Relaxed point defects in Ag2AlBSe4 (I-4)

Each is one defect in a periodic cell, named by the atoms that it adds and removes. Nearby atoms may have rearranged, and its site needn't be the most stable one. Unless it was free, the lattice is the bulk crystal's, which may come from another functional.

One interstitial B atom (Ag12Al6B7Se24, charge +2, atomic moments summing to 0.6 μB), loosely relaxed in r2SCAN:
49
Lattice="-8.8052 2.9351 -5.0707 -2.9351 8.8052 5.0707 2.9351 8.8052 -5.0707" pbc="T T T"
Ag -5.962 14.716 -7.513
Se -7.212 6.879 -6.881
Se -4.267 10.641 -6.52
Se -7.531 12.771 -6.479
Ag -2.902 8.893 -5.196
Al -5.91 11.706 -5.075
Ag -2.902 14.652 -5.052
Al -5.782 6 -4.999
Al 0.107 11.69 -5.018
Ag -8.722 14.59 -5.036
Se -4.733 7.701 -3.76
Se -1.066 10.012 -3.763
Se -7.093 10.133 -3.68
Se -4.771 13.335 -3.735
Se -6.959 15.971 -3.714
Se -6.891 4.419 -3.565
Ag -8.276 18.457 -3.645
Se 0.894 7.082 -3.43
Ag -2.973 11.647 -2.659
B -5.881 14.647 -2.57
B -5.816 2.969 -2.482
B -0.13 8.763 -2.454
B -5.917 8.873 -2.527
B -0.041 14.578 -2.538
Ag -8.877 11.717 -2.405
Ag -2.99 17.629 -2.392
B 0.279 5.48 -2.288
Ag -3.327 6.041 -2.315
Se -7.115 7.661 -1.371
Se -1.295 13.364 -1.428
Se -7.226 13.6 -1.369
Se -4.6 15.739 -1.357
Se -1.206 1.731 -1.308
Se -4.496 3.996 -1.268
Se -1.509 7.709 -1.332
Se -10.443 9.766 -1.264
Se -4.611 9.995 -1.346
Ag -11.121 11.991 -0.291
Al -2.972 14.502 -0.197
Ag 0.024 5.897 -0.132
Ag -6.036 11.747 -0.136
Al -3.12 8.747 0.047
Al -8.671 8.748 0.06
Se -1.756 4.589 1.343
Se -1.833 10.302 1.275
Se -7.63 10.46 1.432
Se -4.133 7.137 1.505
Se -3.957 13.124 1.613
B -2.867 11.539 2.496

Se in place of one Ag atom (Ag11Al6B6Se25, charge +1), loosely relaxed in r2SCAN:
48
Lattice="-8.8052 2.9351 -5.0707 -2.9351 8.8052 5.0707 2.9351 8.8052 -5.0707" pbc="T T T"
Ag -5.88 11.767 -10.101
Se -6.373 14.281 -7.785
Ag -5.892 8.719 -7.617
Se -4.261 10.601 -6.519
Se -7.512 6.986 -6.378
Se -7.64 12.821 -6.401
Ag -2.954 8.826 -5.124
Al 0.027 11.639 -5.086
Al -5.733 11.775 -5.062
Al -5.824 5.91 -5.049
Ag -8.802 8.788 -4.975
Ag -8.823 14.804 -4.969
Se -6.918 10.166 -3.762
Se -6.915 4.198 -3.689
Se -4.678 7.517 -3.677
Se 1.125 7.481 -3.696
Se -1.156 10.082 -3.7
Se -4.685 13.438 -3.732
Se -6.929 16.022 -3.724
B -0.072 8.727 -2.601
Ag -8.783 11.698 -2.564
B -5.858 14.692 -2.552
Ag -2.94 17.561 -2.577
B -5.805 2.898 -2.522
Ag -2.997 5.805 -2.468
B -5.808 8.863 -2.544
Ag -2.939 11.776 -2.541
B -0.024 14.727 -2.452
Se -7.186 7.745 -1.546
Se -1.296 1.769 -1.423
Se -4.525 9.979 -1.361
Se -7.186 13.572 -1.41
Se -1.335 13.575 -1.356
Se -4.559 15.802 -1.361
Se -4.582 4.011 -1.269
Se -1.297 7.655 -1.336
Se -10.434 9.96 -1.331
Ag -5.916 6.02 -0.12
Al -8.727 8.821 -0.053
Al -2.92 8.845 0.005
Ag -5.83 11.827 -0.023
Al -2.964 14.677 0.019
Se -4.02 7.145 1.328
Se -7.612 10.452 1.335
Se -1.861 4.552 1.437
Se -1.785 10.445 1.385
Se -4.05 13.067 1.421
B -2.925 11.737 2.546

Se in place of one Al atom (Ag12Al5B6Se25, charge +1), loosely relaxed in r2SCAN:
48
Lattice="-8.8052 2.9351 -5.0707 -2.9351 8.8052 5.0707 2.9351 8.8052 -5.0707" pbc="T T T"
Ag -5.898 8.673 -7.75
Se -4.181 10.477 -6.685
Se -7.583 13 -6.575
Se -7.503 6.998 -6.433
Al -5.858 5.894 -5.077
Ag -2.953 8.861 -5.094
Se -5.918 11.751 -5.084
Ag -8.783 8.792 -5.045
Se -6.954 15.929 -3.76
Se -6.962 4.233 -3.75
Se -4.728 7.507 -3.703
Se 1.122 7.511 -3.708
Se -1.149 10.123 -3.719
Se -7.13 10.03 -3.479
Se -4.628 13.434 -3.548
Ag -8.776 5.901 -2.671
B -5.825 2.913 -2.623
B -0.044 8.784 -2.578
Ag -2.955 5.858 -2.507
B -5.851 8.753 -2.497
B -5.869 14.708 -2.499
B -0.012 14.667 -2.533
Ag -2.884 11.684 -2.434
Ag -8.91 11.794 -2.378
Se -1.32 1.827 -1.378
Se -4.601 4.036 -1.373
Se -7.191 7.634 -1.374
Se -1.287 7.677 -1.358
Se -7.173 13.572 -1.366
Se -1.333 13.564 -1.365
Se -4.556 15.832 -1.352
Se -10.471 9.9 -1.321
Se -4.561 9.895 -1.334
Ag -0.018 0.037 -0.002
Al -2.95 2.942 -0.026
Ag -5.854 5.878 0.011
Al -8.794 8.797 -0.016
Al -2.915 8.794 0.012
Ag -5.823 11.769 -0.038
Ag -0.072 11.759 0.021
Al -2.946 14.684 0.02
Se -7.621 10.417 1.31
Se -1.838 4.565 1.358
Se -4.049 7.174 1.374
Se -1.821 10.433 1.392
Se -4.065 13.062 1.384
Ag -5.845 8.805 2.526
B -2.948 11.75 2.535

Se in place of one B atom (Ag12Al6B5Se25, charge +1), relaxed in r2SCAN:
48
Lattice="-8.8052 2.9351 -5.0707 -2.9351 8.8052 5.0707 2.9351 8.8052 -5.0707" pbc="T T T"
B -2.963 11.697 -7.57
Ag -5.835 8.818 -7.471
Ag -6.019 14.758 -7.453
Se -7.446 6.97 -6.414
Se -4.134 10.501 -6.349
Se -7.495 12.832 -6.348
Ag -8.791 3.004 -5.051
Al -5.867 11.593 -5.132
Al -6.015 5.768 -4.922
Ag -2.945 8.691 -4.836
Se -7.295 16.142 -4.026
Se -4.522 13.147 -3.898
Se -7.02 10.095 -3.684
Se -1.007 10.082 -3.718
Se -4.828 7.428 -3.649
Se 1.264 7.51 -3.598
Se -7.133 4.224 -3.483
Ag -8.901 11.717 -2.617
Ag -2.909 5.903 -2.529
B -5.909 8.793 -2.533
B 0.071 8.793 -2.511
Ag -2.833 11.552 -2.536
Se -5.885 14.682 -2.508
Se -10.548 10.015 -1.463
Se -1.431 13.643 -1.532
Se -1.239 1.868 -1.387
Se -4.515 4.006 -1.415
Se -1.277 7.693 -1.388
Se -4.572 9.925 -1.386
Se -7.23 7.729 -1.344
Se -4.225 16.16 -1.24
Se -7.406 13.203 -1.042
Ag -0.234 11.778 -0.286
Ag -5.829 5.869 -0.17
Al -2.903 8.837 -0.053
Al -8.9 8.929 -0.136
Al -2.893 2.941 -0.02
Ag 0.008 5.857 -0.021
Al -2.807 14.76 0.071
Ag -5.74 11.581 0.231
Se -4.072 7.193 1.219
Se -1.826 4.593 1.344
Se -1.796 10.472 1.322
Se -7.776 10.403 1.362
Se -3.993 13.12 1.368
Ag -5.674 9.009 2.332
B -2.988 5.917 2.43
B -2.887 11.786 2.513

Ag in place of one Se atom (Ag13Al6B6Se23, charge +1), loosely relaxed in r2SCAN:
48
Lattice="-8.8052 2.9351 -5.0707 -2.9351 8.8052 5.0707 2.9351 8.8052 -5.0707" pbc="T T T"
B -2.966 11.676 -7.652
Ag -5.997 8.79 -7.649
Ag -5.988 14.66 -7.573
Se -4.264 10.526 -6.539
Se -7.527 6.99 -6.416
Se -7.462 12.79 -6.383
Ag -8.767 2.952 -5.062
Al 0.024 11.708 -5.058
Al -5.919 5.862 -5.042
Ag -8.785 8.844 -5.043
Ag -2.908 8.893 -5.03
Al -5.653 11.805 -5.007
Se 1.099 7.505 -3.757
Se -7.07 15.992 -3.766
Se -7.015 4.249 -3.654
Se -4.741 7.497 -3.731
Se -6.923 10.141 -3.749
Se -1.09 10.111 -3.665
Ag -4.673 13.745 -3.641
Ag -8.833 11.667 -2.674
Ag -3.02 11.735 -2.692
B -5.872 8.824 -2.574
B -0.058 14.674 -2.58
B 0.013 8.771 -2.503
Ag -3.048 5.871 -2.435
B -6.129 14.946 -2.349
Se -1.414 13.541 -1.461
Se -1.299 1.8 -1.369
Se -4.581 3.938 -1.366
Se -7.215 7.681 -1.42
Se -1.331 7.668 -1.367
Se -10.491 9.922 -1.399
Se -4.569 9.953 -1.404
Se -7.23 13.565 -1.407
Se -4.579 15.821 -1.435
Ag -5.624 5.976 -0.302
Al -8.829 8.834 -0.056
Ag -0.062 11.708 -0.134
Al -2.939 8.836 -0.017
Ag -5.831 11.794 -0.044
Al -2.968 14.643 0.024
Se -1.846 4.592 1.334
Se -7.69 10.459 1.268
Se -4.109 7.229 1.372
Se -1.822 10.457 1.358
Se -4.102 13.073 1.417
Ag -5.901 8.915 2.481
B -2.954 11.742 2.533

Ag in place of one Se atom (Ag13Al6B6Se23, charge +3), loosely relaxed in r2SCAN:
48
Lattice="-8.8052 2.9351 -5.0707 -2.9351 8.8052 5.0707 2.9351 8.8052 -5.0707" pbc="T T T"
Ag -6.065 8.818 -7.558
Ag -5.896 14.493 -7.268
Se -4.18 10.438 -6.558
Se -7.517 7.006 -6.372
Se -7.619 12.759 -6.327
Al -5.874 11.49 -5.316
Ag -8.754 3.009 -5.068
Al -5.908 5.865 -5.019
Ag -2.9 8.744 -5.016
Ag -8.831 8.861 -5.016
Ag -5.262 13.997 -4.405
Se 1.134 7.509 -3.803
Se -1.065 10.054 -3.779
Se -7.08 16.028 -3.753
Se -6.939 10.156 -3.669
Se -7.002 4.247 -3.629
Se -4.703 7.463 -3.649
B -5.859 2.889 -2.579
B -0.034 8.707 -2.645
B -5.814 8.831 -2.552
Ag -8.87 11.696 -2.599
Ag -3.024 5.803 -2.36
Ag -2.699 11.528 -2.335
B -6.162 15.088 -2.249
Se -1.425 13.609 -1.502
Se -4.5 15.821 -1.533
Se -1.296 1.809 -1.398
Se -1.298 7.664 -1.39
Se -7.247 7.764 -1.403
Se -10.498 9.939 -1.385
Se -4.564 9.973 -1.352
Se -7.192 13.61 -1.418
Se -4.634 3.937 -1.245
Ag -5.711 6.021 -0.336
Ag -0.193 11.823 -0.128
Al -2.846 2.931 0.015
Al -8.831 8.942 -0.018
Al -2.898 8.855 -0.011
Ag -5.81 11.873 -0.029
Al -2.978 14.648 0.007
Se -4.023 7.17 1.281
Se -7.621 10.51 1.299
Se -1.801 10.47 1.386
Se -4.082 13.094 1.436
Se -1.738 4.503 1.455
Ag -5.779 8.896 2.374
B -2.931 5.856 2.463
B -2.942 11.757 2.551

Ag in place of one Se atom (Ag13Al6B6Se23, charge -1), loosely relaxed in r2SCAN:
48
Lattice="-8.8052 2.9351 -5.0707 -2.9351 8.8052 5.0707 2.9351 8.8052 -5.0707" pbc="T T T"
Ag -6.109 8.71 -7.824
Ag -6.032 14.68 -7.266
Se -4.161 10.331 -6.724
Se -7.549 6.974 -6.4
Se -7.375 12.653 -6.218
Al -5.945 5.857 -4.984
Al -5.472 11.418 -5.039
Ag -3.02 14.317 -4.862
Ag -2.871 9.04 -4.81
Se 1.132 7.578 -3.765
Se -4.767 7.489 -3.677
Se -6.981 10.007 -3.671
Se -7.05 16.113 -3.706
Se -7.016 4.26 -3.549
Se -0.966 10.272 -3.468
Ag -5.121 13.368 -3.522
Ag -3.354 11.459 -3.379
B -5.818 2.839 -2.592
Ag -2.982 5.833 -2.567
Ag -8.649 11.836 -2.574
B -5.899 8.731 -2.466
B 0.08 8.791 -2.439
B -5.872 14.995 -2.406
Se -1.379 13.58 -1.471
Se -1.298 1.781 -1.435
Se -4.526 3.965 -1.354
Se -1.324 7.665 -1.404
Se -4.553 9.913 -1.381
Se -10.394 9.976 -1.447
Se -7.192 13.755 -1.321
Se -7.13 7.592 -1.219
Se -4.605 16.046 -1.179
Ag -5.78 11.883 -0.181
Ag 0.064 11.793 -0.15
Al -2.843 2.923 0.014
Ag -0.023 5.9 0.013
Al -8.807 8.843 -0.024
Al -2.919 8.818 -0.009
Ag -11.62 11.798 -0.012
Al -2.934 14.746 -0.048
Se -7.577 10.507 1.213
Se -4.07 7.148 1.291
Se -1.774 10.46 1.329
Se -4.025 13.091 1.343
Se -1.764 4.567 1.406
B -2.955 5.894 2.519
Ag -5.9 8.776 2.468
B -2.925 11.741 2.499

Ag in place of one Se atom (Ag13Al6B6Se23, charge +2, atomic moments summing to 0.6 μB), loosely relaxed in r2SCAN:
48
Lattice="-8.8052 2.9351 -5.0707 -2.9351 8.8052 5.0707 2.9351 8.8052 -5.0707" pbc="T T T"
Ag -6.063 8.804 -7.572
B -2.935 11.685 -7.648
Ag -5.881 14.523 -7.309
Se -4.215 10.463 -6.565
Se -7.528 6.995 -6.384
Se -7.576 12.753 -6.373
Al -5.784 11.639 -5.216
Ag -8.767 2.996 -5.049
Al -5.905 5.867 -5.04
Ag -2.914 8.784 -5.036
Ag -5.112 14.018 -4.288
Se 1.11 7.511 -3.779
Se -1.09 10.053 -3.752
Se -7.069 16.022 -3.76
Se -4.722 7.47 -3.688
Se -6.92 10.151 -3.724
Se -6.989 4.247 -3.646
Ag -8.85 11.662 -2.655
B -0.039 8.722 -2.586
B -5.826 8.838 -2.582
Ag -3.052 5.775 -2.394
Ag -2.739 11.565 -2.348
B -6.141 15.038 -2.285
Se -1.407 13.595 -1.455
Se -4.522 15.813 -1.497
Se -1.301 1.813 -1.377
Se -1.355 7.641 -1.404
Se -7.236 7.754 -1.413
Se -10.494 9.944 -1.379
Se -4.569 9.962 -1.365
Se -7.208 13.593 -1.435
Se -4.626 3.928 -1.26
Ag -5.639 6.048 -0.356
Ag -0.137 11.761 -0.136
Al -2.871 2.922 0.035
Al -2.909 8.837 -0.017
Al -8.822 8.925 -0.029
Ag -5.826 11.854 -0.045
Al -2.978 14.648 0.023
Ag -0.031 5.925 0.052
Se -4.051 7.202 1.336
Se -7.63 10.495 1.3
Se -1.777 4.531 1.436
Se -1.812 10.46 1.377
Se -4.09 13.077 1.42
Ag -5.821 8.903 2.438
B -2.951 5.866 2.483
B -2.949 11.745 2.543

Ag in place of one Se atom (Ag13Al6B6Se23, charge -2, atomic moments summing to 0.5 μB), relaxed in r2SCAN:
48
Lattice="-8.8052 2.9351 -5.0707 -2.9351 8.8052 5.0707 2.9351 8.8052 -5.0707" pbc="T T T"
Ag -6.115 8.783 -7.758
Ag -6.081 14.657 -7.178
Se -4.166 10.406 -6.691
Se -7.588 6.998 -6.432
Se -7.399 12.564 -6.24
Ag -8.581 14.665 -5.232
Al -6.013 5.883 -4.991
Al -5.453 11.523 -4.982
Ag -2.904 9.047 -4.808
Ag -2.582 13.68 -4.334
Se 1.116 7.576 -3.813
Se -4.839 7.524 -3.705
Se -6.98 10.033 -3.651
Se -7.077 16.207 -3.695
Se -7.073 4.28 -3.567
Se -0.974 10.271 -3.52
Ag -5.085 13.4 -3.486
Ag -3.4 11.353 -3.108
Ag -2.969 5.909 -2.662
B -5.84 2.865 -2.635
Ag -8.627 11.904 -2.61
B 0.058 8.787 -2.518
B -5.988 8.695 -2.446
B -5.92 15.025 -2.447
Se -1.326 1.788 -1.476
Se -4.485 4.022 -1.479
Se -10.339 10.014 -1.481
Se -1.35 7.66 -1.437
Se -1.264 13.591 -1.396
Se -4.631 9.845 -1.299
Se -7.263 13.816 -1.331
Se -7.128 7.535 -1.16
Se -4.617 16.058 -1.192
Ag -5.79 11.957 -0.288
Al -8.789 8.842 -0.066
Ag -11.635 11.802 -0.065
Al -2.919 14.748 -0.11
Al -2.886 2.96 -0.039
Ag -0.012 5.953 0.018
Al -2.921 8.784 0.003
Se -7.604 10.538 1.153
Se -4.074 7.111 1.298
Se -1.778 10.49 1.274
Se -4.025 13.097 1.28
Se -1.75 4.559 1.39
Ag -5.94 8.774 2.412
B -2.901 5.917 2.525
B -2.948 11.747 2.457

Ag in place of one Al atom (Ag13Al5B6Se24, charge -2), loosely relaxed in r2SCAN:
48
Lattice="-8.8052 2.9351 -5.0707 -2.9351 8.8052 5.0707 2.9351 8.8052 -5.0707" pbc="T T T"
Ag -5.868 8.769 -7.719
Ag -5.871 14.581 -7.648
Se -4.215 10.578 -6.716
Se -7.631 12.956 -6.556
Se -7.503 7.021 -6.444
Al -5.855 5.894 -5.099
Ag 2.91 8.81 -5.065
Ag -3.131 8.918 -5.139
Ag -5.853 11.773 -5.079
Al -0.065 11.761 -5.079
Ag -8.796 8.819 -5.004
Ag -2.879 14.584 -4.968
Se -6.93 4.216 -3.804
Se -1.253 10.131 -3.784
Se -4.768 7.479 -3.686
Se 1.073 7.552 -3.696
Se -6.932 15.937 -3.731
Se -7.042 10 -3.568
Se -4.631 13.417 -3.514
B -5.812 2.83 -2.676
B -0.083 8.912 -2.583
Ag -2.951 5.902 -2.497
B -5.973 8.702 -2.489
Ag -8.738 11.721 -2.496
B -5.759 14.718 -2.501
B 0.003 14.669 -2.507
Ag -2.962 17.593 -2.515
Ag -2.958 11.701 -2.431
Se -1.332 1.846 -1.359
Se -4.566 4.033 -1.444
Se -1.315 7.701 -1.366
Se -7.164 13.618 -1.384
Se -7.185 7.514 -1.314
Se -4.592 9.826 -1.316
Se -10.421 9.907 -1.334
Se -1.308 13.59 -1.318
Se -4.592 15.893 -1.247
Ag -5.762 11.828 -0.114
Al -8.768 8.747 -0.018
Al -2.925 8.793 0.022
Ag -0.033 11.718 0.004
Al -2.934 14.733 0.01
Se -7.553 10.417 1.211
Se -1.851 4.559 1.367
Se -4.042 7.189 1.416
Se -1.813 10.419 1.419
Se -4.041 13.079 1.376
B -2.938 11.754 2.538

Ag in place of one Al atom (Ag13Al5B6Se24, charge -1, atomic moments summing to 0.8 μB), loosely relaxed in r2SCAN:
48
Lattice="-8.8052 2.9351 -5.0707 -2.9351 8.8052 5.0707 2.9351 8.8052 -5.0707" pbc="T T T"
Ag -5.829 8.735 -7.741
Ag -5.909 14.577 -7.662
Se -4.247 10.599 -6.721
Se -7.497 7.029 -6.452
Se -7.621 12.909 -6.533
Ag -3.09 8.959 -5.176
Al -5.851 5.913 -5.094
Ag 2.912 8.813 -5.066
Al -0.053 11.745 -5.094
Ag -8.811 8.796 -5.012
Ag -5.836 11.776 -5.001
Ag -2.894 14.623 -5.019
Se -6.938 4.233 -3.802
Se -1.229 10.125 -3.756
Se -4.742 7.515 -3.705
Se 1.093 7.53 -3.688
Se -6.918 15.917 -3.736
Se -7.086 10.017 -3.56
Se -4.604 13.444 -3.51
B -5.822 2.853 -2.681
B -0.076 8.866 -2.574
Ag -2.971 5.896 -2.492
B -5.94 8.733 -2.507
Ag -8.783 11.724 -2.462
B -5.771 14.719 -2.467
B -0.005 14.654 -2.518
Ag -2.947 17.601 -2.526
Ag -2.95 11.697 -2.433
Se -1.321 1.835 -1.365
Se -4.58 4.028 -1.432
Se -7.188 7.543 -1.36
Se -1.317 7.682 -1.364
Se -7.162 13.613 -1.376
Se -10.443 9.889 -1.331
Se -4.593 9.853 -1.313
Se -1.317 13.561 -1.333
Se -4.579 15.9 -1.245
Ag -5.781 11.829 -0.085
Al -8.765 8.756 -0.026
Al -2.922 8.793 0.02
Ag -0.018 11.715 -0.004
Al -2.933 14.718 0.025
Se -7.572 10.421 1.226
Se -1.853 4.541 1.37
Se -4.044 7.175 1.398
Se -1.813 10.422 1.413
Se -4.051 13.08 1.389
B -2.937 11.756 2.538

Al in place of one Se atom (Ag12Al7B6Se23, charge +1), loosely relaxed in r2SCAN:
48
Lattice="-8.8052 2.9351 -5.0707 -2.9351 8.8052 5.0707 2.9351 8.8052 -5.0707" pbc="T T T"
Ag -5.89 8.508 -7.843
Ag -5.935 14.538 -7.526
Se -4.297 10.445 -6.706
Se -7.523 6.984 -6.407
Se -7.545 12.811 -6.299
Al -5.724 11.619 -5.204
Al -5.852 5.863 -5.085
Ag 2.922 8.84 -5.05
Al 0.042 11.709 -5.033
Ag -3.052 9.094 -4.912
Se -6.82 15.884 -3.809
Se -6.968 4.234 -3.709
Se -4.709 7.47 -3.693
Se -6.943 10.095 -3.741
Se 1.182 7.48 -3.632
Se -1.054 10.106 -3.63
Al -4.707 13.439 -3.608
B -5.881 2.85 -2.618
B -5.859 8.777 -2.589
Ag -8.759 11.719 -2.588
B 0.024 8.76 -2.474
Ag -2.941 11.732 -2.545
Ag -2.981 17.608 -2.486
Ag -3.017 5.761 -2.446
B -5.703 14.839 -2.37
Se -1.322 1.805 -1.387
Se -1.351 7.645 -1.38
Se -7.201 7.672 -1.419
Se -10.484 9.934 -1.382
Se -4.573 9.955 -1.402
Se -7.124 13.63 -1.424
Se -1.431 13.589 -1.432
Se -4.632 3.927 -1.302
Se -4.61 16.024 -1.131
Ag -5.767 5.898 -0.173
Ag -5.841 11.833 -0.064
Ag -0.018 5.886 0.031
Al -8.8 8.844 -0.048
Al -2.924 8.833 -0.015
Ag -0.085 11.866 0.022
Al -2.975 14.76 0.065
Se -7.62 10.446 1.287
Se -1.814 4.556 1.4
Se -4.1 7.207 1.358
Se -1.803 10.433 1.388
Se -4.059 13.063 1.39
B -2.97 5.875 2.491
B -2.943 11.735 2.542

Al in place of one Se atom (Ag12Al7B6Se23, charge +3), loosely relaxed in r2SCAN:
48
Lattice="-8.8052 2.9351 -5.0707 -2.9351 8.8052 5.0707 2.9351 8.8052 -5.0707" pbc="T T T"
B -2.997 11.697 -7.657
Ag -6.122 8.865 -7.508
Ag -6.238 14.741 -7.467
Se -4.216 10.433 -6.559
Se -7.496 6.976 -6.385
Se -7.61 12.744 -6.436
Al -5.764 11.688 -5.255
Ag -2.845 8.587 -5.248
Al -5.124 14.264 -5.096
Ag -8.732 2.946 -5.018
Al -5.946 5.847 -4.969
Ag -8.693 8.88 -5.025
Al -0.017 11.697 -5.03
Se 1.08 7.524 -3.773
Se -1.2 10.013 -3.783
Se -6.842 15.764 -3.843
Se -4.676 7.472 -3.711
Se -6.869 10.208 -3.673
Se -7.086 4.288 -3.552
B -5.685 8.879 -2.672
B -0.107 8.725 -2.6
Ag -8.846 11.686 -2.582
B -0.046 14.695 -2.542
Ag -3.044 5.796 -2.322
Ag -2.591 11.492 -2.162
B -6.133 15.099 -2.067
Se -4.371 15.709 -1.579
Se -1.346 7.62 -1.364
Se -7.288 7.65 -1.397
Se -10.469 9.935 -1.367
Se -1.341 13.583 -1.356
Se -1.277 1.814 -1.275
Se -4.643 3.932 -1.312
Se -4.561 9.922 -1.328
Se -7.181 13.621 -1.303
Ag -5.53 6.042 -0.275
Ag -0.156 11.682 -0.071
Al -2.911 8.79 0.039
Al -8.836 8.896 0.001
Ag -5.774 11.815 -0.031
Al -2.951 14.603 0.105
Se -1.889 4.646 1.292
Se -7.689 10.531 1.26
Se -1.831 10.429 1.437
Se -4.117 7.267 1.468
Se -4.105 13.056 1.485
Ag -5.884 9.081 2.488
B -2.959 11.738 2.598

Al in place of one Se atom (Ag12Al7B6Se23, charge -1), relaxed in r2SCAN:
48
Lattice="-8.8052 2.9351 -5.0707 -2.9351 8.8052 5.0707 2.9351 8.8052 -5.0707" pbc="T T T"
Ag -5.953 8.834 -7.69
B -2.952 11.695 -7.623
Ag -5.929 14.693 -7.356
Se -7.522 6.976 -6.48
Se -4.265 10.541 -6.505
Se -7.53 12.749 -6.431
Ag -8.714 14.603 -5.07
Al -5.983 5.834 -5.017
Al -5.885 11.631 -5.027
Al -5.868 17.566 -5.021
Ag -3.065 8.881 -4.928
Ag -2.902 14.406 -4.836
Se 1.094 7.538 -3.754
Se -4.822 7.43 -3.663
Se -7.084 9.947 -3.69
Se -1.143 10.167 -3.71
Se -7.078 4.22 -3.628
Al -4.849 13.426 -3.619
Se -7.017 16.001 -3.638
Ag -2.627 12.326 -3.065
Ag -2.867 5.864 -2.667
B -0.038 8.819 -2.583
Ag -8.661 11.821 -2.561
B -5.91 8.731 -2.489
Ag -2.954 17.531 -2.523
B -5.893 14.744 -2.397
Se -4.496 4.049 -1.486
Se -4.531 9.947 -1.511
Se -1.308 1.796 -1.414
Se -1.349 7.681 -1.429
Se -10.296 9.956 -1.419
Se -7.096 7.576 -1.173
Se -7.216 13.621 -1.25
Se -1.153 13.657 -1.23
Se -4.631 15.904 -1.212
Ag -0.087 5.825 -0.074
Al -2.954 8.84 -0.06
Ag -11.696 11.712 -0.06
Ag -5.87 11.667 -0.1
Al -2.929 2.94 -0.04
Al -2.94 14.714 -0.034
Se -7.67 10.422 1.35
Se -1.796 10.418 1.337
Se -4.032 13.005 1.266
Se -1.794 4.527 1.402
Se -3.996 7.193 1.353
B -2.935 11.719 2.479
B -2.858 5.919 2.551

Al in place of one Se atom (Ag12Al7B6Se23, charge -3), loosely relaxed in r2SCAN:
48
Lattice="-8.8052 2.9351 -5.0707 -2.9351 8.8052 5.0707 2.9351 8.8052 -5.0707" pbc="T T T"
Ag -6.435 8.985 -7.279
Se -4.299 10.647 -6.547
Se -7.66 12.698 -6.459
Ag -5.966 14.791 -6.481
Se -7.653 6.833 -6.314
Ag -8.788 8.941 -5.095
Ag -2.849 9.095 -5.135
Al -5.729 11.943 -5.051
Ag -8.552 14.846 -5.068
Al -5.92 5.803 -4.999
Al -5.852 17.03 -4.992
Ag -2.784 14.419 -4.902
Al -5.116 14.146 -4.052
Se -4.728 7.606 -3.938
Se 1.074 7.555 -3.871
Se -6.905 10.179 -3.784
Se -1.14 10.267 -3.665
Se -7.047 4.291 -3.549
Ag -3.45 12.263 -3.302
Se -7.368 16.297 -3.171
Ag -3.066 5.885 -2.775
B -0.111 8.783 -2.678
B -5.714 8.927 -2.67
B -5.868 2.861 -2.618
Ag -3.141 17.38 -2.647
Ag -8.818 11.642 -2.48
B -6.148 14.838 -2.386
Se -1.414 7.598 -1.552
Se -4.304 10.113 -1.64
Se -1.343 1.638 -1.485
Se -4.427 3.984 -1.509
Se -1.308 13.519 -1.483
Se -6.783 7.771 -1.371
Se -10.308 9.725 -1.309
Se -7.237 13.491 -1.247
Se -4.688 15.791 -1.137
Al -2.876 8.863 -0.116
Ag -11.524 11.722 -0.089
Al -2.912 14.616 -0.079
Al -2.832 2.91 -0.045
Ag -5.822 11.521 -0.024
Se -7.768 10.314 1.229
Se -3.925 7.229 1.336
Se -1.706 10.428 1.306
Se -4.017 12.967 1.324
Se -1.675 4.499 1.391
B -2.848 5.843 2.5
B -2.946 11.618 2.492

Al in place of one Se atom (Ag12Al7B6Se23, charge +2, atomic moments summing to 0.6 μB), relaxed in r2SCAN:
48
Lattice="-8.8052 2.9351 -5.0707 -2.9351 8.8052 5.0707 2.9351 8.8052 -5.0707" pbc="T T T"
Ag -5.918 8.603 -7.791
Ag -5.923 14.547 -7.587
Se -4.256 10.457 -6.655
Se -7.498 6.98 -6.416
Se -7.524 12.821 -6.33
Al -5.776 11.589 -5.212
Al -5.848 5.86 -5.076
Ag -8.806 2.975 -5.041
Ag -8.817 8.798 -5.044
Ag -2.975 9.002 -4.951
Al 0.035 11.712 -5.026
Se -6.871 15.931 -3.802
Se -6.954 4.226 -3.713
Se -4.688 7.465 -3.705
Se 1.15 7.504 -3.666
Se -6.943 10.089 -3.733
Se -1.081 10.117 -3.62
Al -4.671 13.484 -3.598
B -5.863 2.862 -2.61
B -5.835 8.778 -2.586
Ag -8.822 11.671 -2.625
B 0.007 8.761 -2.473
Ag -2.945 11.771 -2.51
Ag -2.94 17.641 -2.501
Ag -3.007 5.787 -2.417
B -5.854 14.904 -2.365
Se -7.143 13.595 -1.464
Se -1.31 1.813 -1.361
Se -1.336 7.649 -1.354
Se -7.189 7.657 -1.43
Se -10.497 9.924 -1.365
Se -4.565 9.96 -1.409
Se -1.413 13.578 -1.411
Se -4.624 3.941 -1.302
Se -4.571 15.957 -1.228
Ag -5.783 5.88 -0.149
Al -8.771 8.863 -0.066
Ag -5.84 11.833 -0.071
Al -2.932 8.829 -0.009
Ag -0.069 11.817 0.016
Al -2.97 14.708 0.096
Se -7.605 10.449 1.296
Se -1.818 4.56 1.398
Se -4.111 7.198 1.364
Se -1.816 10.436 1.385
Se -4.084 13.053 1.415
B -2.971 5.871 2.496
B -2.944 11.734 2.55
